Relaxed surfaces of Li4Sn (P213)

Miller indices refer to the conventional cell with roughly a = 7.2 Å. A slab's termination, or an adsorbate's site, needn't be the most stable one. Unless it was free, the lattice is the bulk crystal's, which may come from another functional.

A (311) slab (80 Li and 20 Sn atoms), relaxed in r2SCAN+rVV10 with the first 36 atoms held:
100
Lattice="10.2086 0 0 5.1043 16.929 0 0 0 24.8551" pbc="T T F"
Li 8.861 11.308 10.375
Li 2.552 1.495 10.508
Li 7.973 8.178 10.463
Li 11.873 11.786 10.645
Li 4.747 14.02 10.645
Li 5.104 8.871 11.021
Li 8.33 5.46 11.186
Sn 5.104 1.833 11.493
Li 6.666 15.837 11.673
Li 9.892 13.817 11.794
Li 11.199 6.799 11.943
Sn 12.761 9.416 11.908
Li 14.108 16.375 11.977
Li 8.013 2.545 12.065
Li 5.706 4.436 12.172
Li 7.055 12.9 12.172
Sn 10.696 1.686 12.324
Sn 7.169 10.15 12.324
Li 4.431 11.487 12.335
Li 11.097 16.279 12.517
Li 2.869 3.561 12.639
Li 3.757 6.691 12.552
Li 12.761 13.807 12.685
Li 6.768 7.169 12.822
Li 9.852 9.403 12.822
Li 10.209 4.254 13.197
Li 3.226 0.843 13.362
Sn 5.104 14.145 13.669
Li 11.77 11.22 13.849
Li 4.787 9.2 13.971
Li 6.095 2.182 14.119
Sn 7.656 4.799 14.085
Li 9.004 11.758 14.154
Li 8.013 14.857 14.241
Li 12.159 8.283 14.348
Li 5.706 16.748 14.348
Li 10.169 1.947 6.569
Li 5.038 2.82 6.554
Li 10.947 8.315 7.423
Li 8.066 12.274 7.445
Sn 5.356 10.771 7.46
Li 1.533 4.873 7.631
Li 8.088 9.598 7.638
Li 11.63 16.184 7.581
Sn 7.62 1.824 7.656
Sn 2.389 2.332 7.883
Li 12.92 12.544 7.86
Li 5.552 13.445 7.908
Li 8.583 4.523 8.018
Li 5.404 8.069 8.118
Sn 10.546 10.958 8.099
Li 7.36 16.475 8.121
Li 14.193 16.29 8.603
Li 4.862 1.488 8.743
Li 10.18 13.558 8.803
Li 3.102 10.04 9
Li 9.947 1.874 9.431
Sn 10.239 6.412 9.387
Li 6.536 3.513 9.608
Li 3.859 4.121 9.63
Sn 7.561 14.111 9.693
Li 2.893 7.09 9.826
Li 6.272 11.362 9.917
Li 7.126 0.648 10.111
Li 10.761 9.053 10.064
Sn 12.302 14.762 10.111
Sn 5.653 6.244 10.223
Li 9.567 16.089 10.208
Li 11.151 3.958 10.296
Li 8.846 2.017 14.558
Li 9.585 6.864 14.641
Sn 10.753 13.975 14.611
Li 4.824 4.783 14.703
Li 13.157 15.846 14.74
Li 1.498 2.424 14.805
Li 7.667 9.261 14.802
Li 5.964 11.675 14.759
Sn 2.121 5.372 14.929
Li 10.341 16.676 15.291
Li 13.473 13.029 15.382
Li 6.816 6.782 15.842
Sn 10.198 9.516 15.941
Li 9.843 4.405 16.026
Sn 2.603 0.273 16.307
Li 3.962 7.111 16.341
Li 5.759 14.873 16.344
Li 7.096 3.517 16.544
Sn 7.485 0.879 16.621
Li 10.856 12.078 16.603
Li 3.037 3.159 16.713
Sn 5.605 9.3 16.726
Li 13.014 9.906 16.666
Li 8.953 14.772 16.823
Li 11.253 7.174 16.886
Li 7.919 11.08 16.927
Li 10.196 0.89 17.222
Li 12.209 15.088 17.195
Li 4.962 0.904 17.723
Li 8.2 8.509 17.66
Li 4.863 11.737 17.754

A (301) slab (80 Li and 20 Sn atoms), relaxed in r2SCAN+rVV10:
100
Lattice="7.2185 0 0 0 22.827 0 0 0 26.297" pbc="T T F"
Li 2.063 14.501 7.297
Li 5.2 3.052 7.417
Li 1.682 3.359 7.373
Li 5.587 14.331 7.476
Li 3.957 21.663 7.618
Li 3.642 9.514 7.846
Li 6.337 11.328 8.222
Sn 3.689 12.394 8.179
Li 5.333 17.45 8.353
Sn 3.274 1.367 8.498
Sn 6.956 4.669 8.881
Li 2.084 17.814 8.89
Li 1.642 6.625 8.968
Sn 0.24 15.622 9.216
Li 0.414 1.422 9.263
Li 1.227 12.921 9.27
Li 6.687 20.74 9.326
Li 5.914 7.438 9.434
Li 1.856 10.362 9.634
Li 2.247 21.905 9.657
Sn 4.08 19.64 9.769
Li 4.295 5.377 9.918
Li 5.734 13.421 10.041
Li 3.251 14.888 10.027
Li 5.042 2.817 10.12
Li 2.055 3.607 10.103
Li 4.611 10.627 10.113
Li 5.029 22.678 10.212
Sn 3.369 8.177 10.533
Li 6.515 17.934 10.576
Sn 7.036 11.269 11.197
Li 2.673 1.434 11.353
Li 1.572 19.606 11.434
Li 6.68 4.844 11.598
Sn 0.351 22.394 11.588
Li 0.575 8.408 11.693
Li 1.17 13.66 11.749
Li 1.441 16.537 11.67
Li 2.121 5.937 11.845
Li 5.954 15.544 11.942
Li 4.155 17.753 11.937
Li 5.826 20.246 12.005
Li 2.292 10.607 12.331
Li 4.488 12.51 12.333
Li 5.158 9.493 12.43
Li 3.205 21.573 12.393
Li 6.299 1.984 12.525
Sn 3.863 3.757 12.454
Li 4.918 6.575 12.56
Sn 3.388 15.068 12.957
Sn 6.997 18.031 13.34
Li 1.309 3.697 13.737
Sn 0.253 6.515 13.843
Li 2.69 8.288 13.772
Li 1.549 0.779 13.867
Li 6.814 11.526 13.904
Li 0.879 20.589 13.964
Li 5.901 22.492 13.966
Li 2.217 12.854 14.292
Li 0.545 15.347 14.36
Li 2.344 17.555 14.355
Li 5.73 4.336 14.452
Li 4.78 19.439 14.548
Li 4.184 1.864 14.604
Li 5.05 16.562 14.627
Li 3.07 5.428 14.699
Sn 3.96 10.705 14.709
Li 6.282 8.838 14.944
Li 5.181 13.493 14.863
Sn 3.427 21.83 15.1
Li 2.906 15.165 15.721
Sn 6.978 2.096 15.764
Li 1.42 10.421 16.085
Li 5.664 6.665 16.194
Li 1.432 7.455 16.177
Li 1.002 22.472 16.184
Li 6.86 18.211 16.27
Li 2.125 19.678 16.256
Li 0.686 4.895 16.379
Sn 0.471 13.46 16.528
Li 5.856 11.194 16.64
Li 5.465 22.737 16.663
Li 2.305 2.834 16.863
Li 4.023 8.85 17.034
Li 3.078 12.359 16.971
Li 4.837 20.178 17.027
Sn 3.849 17.478 17.081
Li 5.251 3.647 17.329
Sn 3.346 5.603 17.416
Li 5.693 15.286 17.407
Sn 6.884 8.905 17.799
Li 1.724 15.649 17.944
Sn 0.08 20.706 18.118
Li 2.728 21.771 18.075
Li 0.033 0.759 18.451
Li 0.348 11.436 18.679
Li 1.978 18.768 18.821
Li 5.292 6.914 18.924
Li 1.591 7.22 18.88
Li 5.673 18.598 19

A (310) slab (80 Li and 20 Sn atoms), relaxed in r2SCAN+rVV10:
100
Lattice="7.2185 0 0 0 22.827 0 0 0 25.7592" pbc="T T F"
Li 5.227 10.743 7.046
Li 1.737 21.855 7.072
Li 3.513 4.069 7.605
Li 5.242 7.357 7.866
Li 1.824 11.18 7.909
Li 4.048 15.705 7.908
Li 5.249 21.659 7.858
Li 5.854 1.849 8.105
Sn 3.985 12.951 8.066
Li 6.754 13.501 8.18
Sn 3.274 1.003 8.256
Li 1.773 7.341 8.461
Sn 7.019 9.222 8.529
Li 0.939 17.367 8.474
Li 3.028 19.084 8.609
Sn 0.27 20.178 8.702
Li 1.426 2.773 8.872
Li 6.282 4.818 9.036
Li 0.541 0.064 9.334
Li 2.106 14.436 9.405
Li 5.808 11.524 9.681
Sn 3.845 5.982 9.853
Li 4.151 3.161 10.039
Li 4.222 9.202 9.955
Li 5.684 18.198 10.034
Li 2.742 21.434 10.138
Li 5.054 14.477 10.267
Sn 3.201 16.923 10.34
Li 4.983 0.422 10.416
Li 6.572 7.426 10.507
Li 1.359 4.99 10.726
Li 0.983 10.411 10.743
Li 3.066 12.122 10.703
Sn 6.855 2.463 10.8
Li 1.257 18.862 10.936
Li 2.204 1.205 11.15
Sn 0.274 13.277 11.061
Li 6.225 20.705 11.223
Li 0.421 16.065 11.306
Li 2.12 7.781 11.409
Li 5.735 4.852 11.734
Li 4.054 19.284 12.215
Li 2.663 14.565 12.286
Li 5.731 11.339 12.499
Li 4.969 16.496 12.493
Li 4.992 7.742 12.65
Li 4.56 2.199 12.73
Sn 3.215 10.039 12.655
Sn 3.903 22.118 12.661
Li 6.723 0.391 12.836
Li 3.114 5.316 12.923
Li 0.951 3.508 13.029
Sn 0.293 6.415 13.098
Sn 6.825 18.494 13.104
Li 1.383 20.792 13.11
Li 1.359 12.038 13.266
Li 2.122 17.195 13.26
Li 0.445 9.25 13.544
Li 6.273 13.969 13.473
Li 2.126 0.855 14.026
Li 5.729 20.753 14.35
Li 2.615 7.829 14.536
Li 4.03 12.468 14.453
Li 5.814 4.502 14.609
Sn 3.883 15.257 14.698
Li 4.866 9.672 14.823
Li 4.969 0.716 15.033
Sn 3.245 3.243 14.959
Li 4.593 18.123 15.016
Li 6.675 16.411 15.056
Li 1.374 5.285 15.343
Li 2.963 21.108 15.252
Sn 6.811 11.611 15.419
Li 1.445 14.057 15.492
Li 6.351 7.1 15.621
Li 0.542 2.546 15.72
Li 2.075 10.335 15.725
Li 0.613 19.332 15.804
Sn 0.236 22.551 15.906
Li 2.199 17.01 16.078
Li 4.15 5.643 16.425
Li 5.715 14.097 16.354
Li 2.673 0.888 16.723
Li 5.035 2.934 16.887
Sn 3.879 8.355 17.057
Li 6.637 9.449 17.15
Sn 3.41 19.312 17.23
Li 4.548 11.167 17.286
Li 5.383 21.193 17.298
Sn 6.883 4.703 17.503
Li 3.145 15.033 17.579
Li 2.245 3.857 17.655
Sn 0.376 15.583 17.693
Li 5.433 17.354 17.85
Li 1.64 6.874 17.901
Li 0.439 12.829 17.851
Li 1.632 21.177 17.893
Li 7.122 1.638 18.154
Li 5.346 6.679 18.687
Li 1.618 17.791 18.713

A (320) slab (96 Li and 24 Sn atoms), relaxed in r2SCAN+rVV10 with the first 42 atoms held:
120
Lattice="7.2185 0 0 0 26.0268 0 0 0 26.1717" pbc="T T F"
Li 4.086 24.701 11.023
Li 0.476 21.346 11.144
Li 1.429 0.496 11.492
Li 5.789 7.04 11.468
Sn 0.344 18.542 11.489
Li 3.133 17.318 11.608
Li 2.23 3.386 11.673
Li 6.294 9.822 11.66
Li 1.379 7.919 11.967
Li 4.534 14.411 12.037
Sn 3.265 5.911 12.062
Li 0.924 15.62 12.133
Sn 6.874 24.12 12.108
Li 4.989 22.112 12.203
Li 5.839 0.618 12.496
Li 2.685 20.209 12.509
Li 6.742 12.713 12.562
Li 5.038 3.508 12.677
Sn 3.954 11.489 12.681
Li 2.18 22.991 12.702
Li 4.086 8.685 13.026
Li 0.476 5.33 13.146
Sn 0.344 2.525 13.491
Li 1.429 10.506 13.494
Li 5.789 17.05 13.47
Li 3.133 1.301 13.61
Li 2.23 13.396 13.676
Li 6.294 19.833 13.663
Li 1.379 17.929 13.969
Li 4.534 24.421 14.039
Sn 6.874 8.104 14.11
Sn 3.265 15.921 14.064
Li 0.924 25.63 14.135
Li 4.989 6.095 14.205
Li 2.685 4.192 14.511
Li 5.839 10.629 14.498
Li 6.742 22.724 14.564
Li 2.18 6.975 14.704
Li 5.038 13.518 14.679
Sn 3.954 21.499 14.683
Li 4.086 18.695 15.028
Li 0.476 15.34 15.148
Li 0.35 1.596 6.679
Li 1.084 6.269 7.385
Li 1.917 9.654 7.457
Li 5.718 12.831 7.6
Li 4.506 24.183 7.643
Sn 0.036 25 7.604
Li 1.54 22.678 7.695
Li 1.627 13.879 7.811
Li 6.07 15.96 7.767
Li 4.027 20.252 7.848
Sn 6.892 4.012 8.131
Li 5.366 1.6 8.212
Sn 3.305 11.83 8.177
Li 5.274 9.772 8.336
Li 5.81 6.491 8.467
Li 2.302 0.165 8.677
Sn 3.99 17.563 8.66
Li 2.14 3.05 8.843
Li 6.636 18.733 8.757
Li 4.075 14.695 9.087
Li 0.61 11.4 9.175
Sn 0.338 8.481 9.406
Li 1.497 16.54 9.463
Li 6.032 22.96 9.482
Li 3.014 7.4 9.75
Li 2.211 19.45 9.668
Li 4.571 4.284 9.926
Sn 6.978 14.13 9.922
Sn 3.342 22.064 9.882
Li 6.25 25.798 9.946
Li 1.356 24.023 10.01
Li 0.916 5.582 10.13
Li 5.053 12.13 10.256
Li 2.795 10.175 10.456
Li 5.82 16.617 10.54
Sn 3.942 1.477 10.637
Li 6.777 2.654 10.592
Li 4.978 19.614 10.624
Li 2.252 12.957 10.713
Li 5.861 1.058 15.459
Sn 0.333 12.538 15.535
Li 1.368 20.427 15.548
Li 3.167 11.36 15.579
Li 2.211 23.424 15.631
Li 6.404 3.84 15.716
Li 1.444 1.884 15.916
Li 4.525 8.433 16.042
Li 0.962 9.731 16.246
Li 2.64 14.243 16.225
Li 4.965 16.018 16.161
Sn 3.368 25.912 16.25
Sn 6.951 17.977 16.289
Li 6.623 6.614 16.422
Li 5.82 20.592 16.504
Li 2.422 17.081 16.69
Li 5.106 23.501 16.709
Sn 3.947 5.534 16.765
Li 4.22 2.614 16.997
Li 0.466 25.346 17.085
Li 5.75 10.965 17.329
Li 3.026 21.308 17.414
Li 5.911 13.849 17.494
Sn 0.381 22.479 17.511
Li 2.2 7.523 17.705
Li 1.665 4.242 17.836
Sn 6.915 2.185 17.995
Sn 3.283 10.002 18.041
Li 1.757 12.414 17.959
Li 0.417 19.789 18.324
Li 5.237 0.136 18.361
Li 2.461 24.081 18.405
Li 0.897 15.858 18.528
Li 5.15 17.363 18.477
Li 2.109 1.184 18.572
Sn 3.645 15.041 18.567
Li 5.526 4.361 18.715
Li 4.693 7.746 18.786
Li 3.959 12.418 19.493
